Relaxed structures from a DFT study of acetic acid adsorbed on bare Si(100), with buckled dimers (p(2×2))

They can include metastable forms and reference structures, such as a clean host or a free molecule. Learned potentials proposed many of the starting structures, and made any amorphous part.

A slab (C2H20O2Si56), relaxed in r2SCAN+rVV10 with the first 32 atoms held:
80
Lattice="10.8715 0 0 0 10.8715 0 0 0 30" pbc="T T F"
H 0.814 0.797 5.007
H 6.227 0.815 5
H 1.92 1.904 5.007
H 7.338 1.927 5
H 3.515 3.532 5.007
H 8.969 3.509 5
H 4.622 4.638 5.007
H 10.08 4.62 5
H 6.25 6.233 5.007
H 0.791 6.251 5
H 7.356 7.339 5.007
H 1.903 7.362 5
H 3.533 8.945 5
H 8.951 8.968 5.007
H 4.644 10.056 5
H 10.057 10.074 5.007
Si 0 0 5.929
Si 5.436 0 5.929
Si 2.718 2.718 5.929
Si 8.154 2.718 5.929
Si 0 5.436 5.929
Si 5.436 5.436 5.929
Si 2.718 8.154 5.929
Si 8.154 8.154 5.929
Si 4.077 1.359 7.287
Si 9.513 1.359 7.287
Si 1.359 4.077 7.287
Si 6.795 4.077 7.287
Si 4.077 6.795 7.287
Si 9.513 6.795 7.287
Si 1.359 9.513 7.287
Si 6.795 9.513 7.287
Si 8.141 0.012 8.65
Si 5.481 2.671 8.644
Si 10.83 2.756 8.639
Si 2.708 5.444 8.645
Si 8.163 5.43 8.641
Si 0.039 8.114 8.647
Si 5.402 8.196 8.639
Si 2.727 10.863 8.641
Si 1.332 1.37 9.908
Si 4.098 4.051 9.904
Si 6.787 6.822 9.913
Si 9.527 9.492 9.916
Si 6.812 1.342 10.108
Si 9.488 4.092 10.079
Si 1.376 6.775 10.096
Si 4.069 9.539 10.078
Si 10.843 0.023 11.237
Si 2.711 2.716 11.231
Si 5.435 5.439 11.224
Si 8.132 8.181 11.254
Si 8.157 2.735 11.502
Si 0.004 5.41 11.487
Si 2.751 8.146 11.474
Si 5.425 10.868 11.51
Si 9.473 6.86 12.742
Si 1.31 9.562 12.709
Si 9.626 1.354 12.754
Si 4.086 1.522 12.767
Si 1.355 3.924 12.767
Si 6.638 4.08 12.759
Si 4.23 6.794 12.759
Si 6.794 9.391 12.775
Si 2.016 0.758 13.497
Si 3.414 4.739 13.491
Si 7.39 6.153 13.502
Si 8.659 10.363 13.82
Si 10.332 8.73 13.857
Si 0.406 2.287 14.206
Si 4.991 3.174 14.219
Si 5.851 7.741 14.22
O 8.844 10.226 15.501
C 9.935 9.319 15.759
H 0.141 0.039 15.965
H 8.702 7.632 16.243
O 0.12 10.016 16.338
C 9.5 8.223 16.692
H 10.345 7.573 16.923
H 9.129 8.672 17.616

A slab (C2H20O2Si56), relaxed in r2SCAN+rVV10 with the first 32 atoms held:
80
Lattice="10.8715 0 0 0 10.8715 0 0 0 30" pbc="T T F"
H 0.814 0.797 5.007
H 6.227 0.815 5
H 1.92 1.904 5.007
H 7.338 1.927 5
H 3.515 3.532 5.007
H 8.969 3.509 5
H 4.622 4.638 5.007
H 10.08 4.62 5
H 6.25 6.233 5.007
H 0.791 6.251 5
H 7.356 7.339 5.007
H 1.903 7.362 5
H 3.533 8.945 5
H 8.951 8.968 5.007
H 4.644 10.056 5
H 10.057 10.074 5.007
Si 0 0 5.929
Si 5.436 0 5.929
Si 2.718 2.718 5.929
Si 8.154 2.718 5.929
Si 0 5.436 5.929
Si 5.436 5.436 5.929
Si 2.718 8.154 5.929
Si 8.154 8.154 5.929
Si 4.077 1.359 7.287
Si 9.513 1.359 7.287
Si 1.359 4.077 7.287
Si 6.795 4.077 7.287
Si 4.077 6.795 7.287
Si 9.513 6.795 7.287
Si 1.359 9.513 7.287
Si 6.795 9.513 7.287
Si 8.144 0.01 8.645
Si 5.483 2.671 8.64
Si 10.829 2.762 8.645
Si 2.706 5.448 8.644
Si 8.166 5.426 8.643
Si 0.045 8.109 8.643
Si 5.392 8.197 8.644
Si 2.727 10.861 8.644
Si 1.342 1.381 9.909
Si 4.1 4.054 9.894
Si 6.776 6.812 9.905
Si 9.534 9.491 9.904
Si 6.815 1.338 10.1
Si 9.492 4.099 10.097
Si 1.377 6.776 10.1
Si 4.054 9.533 10.097
Si 10.869 0.001 11.232
Si 2.714 2.729 11.221
Si 5.429 5.44 11.216
Si 8.151 8.157 11.233
Si 5.432 0 11.505
Si 8.153 2.721 11.504
Si 10.869 5.435 11.507
Si 2.718 8.156 11.505
Si 1.388 3.939 12.732
Si 6.651 4.09 12.748
Si 4.217 6.763 12.723
Si 9.658 1.364 12.766
Si 4.062 1.501 12.75
Si 9.513 6.946 12.764
Si 6.787 9.365 12.768
Si 1.206 9.51 12.764
Si 2.002 0.707 13.482
Si 7.445 6.149 13.483
Si 8.847 10.175 13.501
Si 3.29 4.865 13.759
Si 0.452 2.294 14.19
Si 4.968 3.185 14.152
Si 5.854 7.697 14.192
Si 10.423 8.601 14.22
O 2.758 5.438 15.375
H 4.426 3.806 16.022
C 3.127 5.176 16.559
O 4.004 4.301 16.873
H 1.47 6.16 17.431
C 2.517 5.964 17.657
H 3.031 6.928 17.695
H 2.637 5.458 18.61

A slab (C2H20O2Si56), relaxed in r2SCAN+rVV10 with the first 32 atoms held:
80
Lattice="10.8715 0 0 0 10.8715 0 0 0 30" pbc="T T F"
H 0.814 0.797 5.007
H 6.227 0.815 5
H 1.92 1.904 5.007
H 7.338 1.927 5
H 3.515 3.532 5.007
H 8.969 3.509 5
H 4.622 4.638 5.007
H 10.08 4.62 5
H 6.25 6.233 5.007
H 0.791 6.251 5
H 7.356 7.339 5.007
H 1.903 7.362 5
H 3.533 8.945 5
H 8.951 8.968 5.007
H 4.644 10.056 5
H 10.057 10.074 5.007
Si 0 0 5.929
Si 5.436 0 5.929
Si 2.718 2.718 5.929
Si 8.154 2.718 5.929
Si 0 5.436 5.929
Si 5.436 5.436 5.929
Si 2.718 8.154 5.929
Si 8.154 8.154 5.929
Si 4.077 1.359 7.287
Si 9.513 1.359 7.287
Si 1.359 4.077 7.287
Si 6.795 4.077 7.287
Si 4.077 6.795 7.287
Si 9.513 6.795 7.287
Si 1.359 9.513 7.287
Si 6.795 9.513 7.287
Si 8.146 0.01 8.647
Si 5.473 2.681 8.647
Si 10.835 2.76 8.638
Si 8.161 5.427 8.64
Si 0.047 8.108 8.645
Si 5.394 8.189 8.639
Si 2.727 10.864 8.641
Si 2.705 5.451 8.651
Si 1.347 1.386 9.909
Si 4.093 4.062 9.918
Si 6.768 6.804 9.911
Si 9.54 9.492 9.906
Si 6.811 1.343 10.094
Si 9.5 4.103 10.077
Si 1.375 6.78 10.112
Si 4.049 9.52 10.076
Si 0.003 0.007 11.234
Si 2.691 2.746 11.242
Si 5.407 5.461 11.249
Si 8.15 8.155 11.226
Si 8.183 2.713 11.479
Si 10.856 5.431 11.506
Si 2.72 8.171 11.513
Si 5.44 10.839 11.473
Si 4.021 1.404 12.711
Si 6.747 4.129 12.728
Si 9.667 1.369 12.764
Si 1.354 3.954 12.767
Si 4.194 6.796 12.773
Si 9.516 6.956 12.763
Si 6.793 9.362 12.758
Si 1.204 9.52 12.776
Si 1.956 0.72 13.532
Si 7.443 6.209 13.503
Si 8.849 10.184 13.484
Si 4.869 3.269 13.815
Si 3.22 4.927 13.815
Si 0.41 2.319 14.233
Si 5.845 7.74 14.219
Si 10.416 8.609 14.216
O 3.408 4.74 15.492
C 4.324 3.639 15.693
O 3.599 2.508 16.108
H 5.941 4.915 16.304
C 5.375 4.063 16.686
H 2.957 2.803 16.769
H 6.056 3.236 16.887
H 4.891 4.367 17.619

A slab (C2H20O2Si56), relaxed in r2SCAN+rVV10 with the first 32 atoms held:
80
Lattice="10.8715 0 0 0 10.8715 0 0 0 30" pbc="T T F"
H 0.814 0.797 5.007
H 6.227 0.815 5
H 1.92 1.904 5.007
H 7.338 1.927 5
H 3.515 3.532 5.007
H 8.969 3.509 5
H 4.622 4.638 5.007
H 10.08 4.62 5
H 6.25 6.233 5.007
H 0.791 6.251 5
H 7.356 7.339 5.007
H 1.903 7.362 5
H 3.533 8.945 5
H 8.951 8.968 5.007
H 4.644 10.056 5
H 10.057 10.074 5.007
Si 0 0 5.929
Si 5.436 0 5.929
Si 2.718 2.718 5.929
Si 8.154 2.718 5.929
Si 0 5.436 5.929
Si 5.436 5.436 5.929
Si 2.718 8.154 5.929
Si 8.154 8.154 5.929
Si 4.077 1.359 7.287
Si 9.513 1.359 7.287
Si 1.359 4.077 7.287
Si 6.795 4.077 7.287
Si 4.077 6.795 7.287
Si 9.513 6.795 7.287
Si 1.359 9.513 7.287
Si 6.795 9.513 7.287
Si 8.144 0.01 8.645
Si 5.483 2.671 8.639
Si 10.829 2.762 8.645
Si 2.706 5.448 8.644
Si 8.166 5.426 8.643
Si 0.045 8.109 8.643
Si 5.392 8.197 8.644
Si 2.727 10.862 8.644
Si 1.343 1.381 9.908
Si 4.1 4.053 9.893
Si 6.777 6.813 9.904
Si 9.534 9.492 9.904
Si 6.816 1.338 10.1
Si 9.493 4.099 10.097
Si 1.377 6.777 10.099
Si 4.055 9.534 10.096
Si 10.87 0.002 11.232
Si 2.715 2.729 11.221
Si 5.43 5.439 11.214
Si 8.152 8.158 11.233
Si 5.433 0.001 11.504
Si 8.154 2.721 11.503
Si 10.87 5.436 11.507
Si 2.718 8.157 11.504
Si 1.389 3.94 12.732
Si 6.653 4.091 12.746
Si 4.218 6.765 12.72
Si 9.659 1.364 12.765
Si 4.063 1.502 12.75
Si 9.514 6.947 12.764
Si 6.787 9.366 12.768
Si 1.207 9.511 12.763
Si 2.003 0.708 13.483
Si 7.446 6.15 13.482
Si 8.848 10.176 13.501
Si 3.292 4.868 13.756
Si 0.454 2.295 14.19
Si 4.97 3.187 14.15
Si 5.854 7.698 14.19
Si 10.424 8.602 14.219
O 2.765 5.446 15.371
H 4.437 3.82 16.02
C 3.143 5.195 16.555
O 4.022 4.321 16.87
H 1.505 6.22 17.417
C 2.543 5.992 17.651
H 3.087 6.94 17.702
H 2.641 5.479 18.603

A slab (H16Si56), relaxed in r2SCAN+rVV10 with the first 32 atoms held:
72
Lattice="10.8715 0 0 0 10.8715 0 0 0 26" pbc="T T F"
H 0.814 0.797 5.007
H 6.227 0.815 5
H 1.92 1.904 5.007
H 7.338 1.927 5
H 3.515 3.532 5.007
H 8.969 3.509 5
H 4.622 4.638 5.007
H 10.08 4.62 5
H 6.25 6.233 5.007
H 0.791 6.251 5
H 7.356 7.339 5.007
H 1.903 7.362 5
H 3.533 8.945 5
H 8.951 8.968 5.007
H 4.644 10.056 5
H 10.057 10.074 5.007
Si 0 0 5.929
Si 5.436 0 5.929
Si 2.718 2.718 5.929
Si 8.154 2.718 5.929
Si 0 5.436 5.929
Si 5.436 5.436 5.929
Si 2.718 8.154 5.929
Si 8.154 8.154 5.929
Si 4.077 1.359 7.287
Si 9.513 1.359 7.287
Si 1.359 4.077 7.287
Si 6.795 4.077 7.287
Si 4.077 6.795 7.287
Si 9.513 6.795 7.287
Si 1.359 9.513 7.287
Si 6.795 9.513 7.287
Si 8.145 0.009 8.645
Si 5.484 2.67 8.642
Si 10.824 2.766 8.642
Si 2.709 5.445 8.645
Si 8.163 5.427 8.645
Si 0.048 8.106 8.642
Si 5.388 8.202 8.642
Si 2.727 10.863 8.645
Si 1.335 1.383 9.9
Si 4.102 4.053 9.9
Si 6.771 6.819 9.899
Si 9.537 9.489 9.9
Si 6.817 1.337 10.101
Si 9.49 4.099 10.101
Si 1.382 6.773 10.101
Si 4.055 9.535 10.101
Si 0 0.001 11.225
Si 2.718 2.718 11.226
Si 5.436 5.436 11.226
Si 8.153 8.155 11.225
Si 5.436 0 11.509
Si 8.154 2.718 11.509
Si 0 5.436 11.509
Si 2.718 8.154 11.509
Si 9.665 1.36 12.761
Si 4.078 1.51 12.761
Si 1.358 3.925 12.76
Si 6.644 4.076 12.761
Si 4.228 6.796 12.76
Si 9.513 6.947 12.76
Si 6.794 9.361 12.761
Si 1.207 9.513 12.76
Si 2.018 0.702 13.493
Si 3.418 4.736 13.492
Si 7.453 6.136 13.493
Si 8.855 10.17 13.491
Si 0.446 2.273 14.218
Si 4.99 3.164 14.217
Si 5.881 7.708 14.217
Si 10.425 8.6 14.216
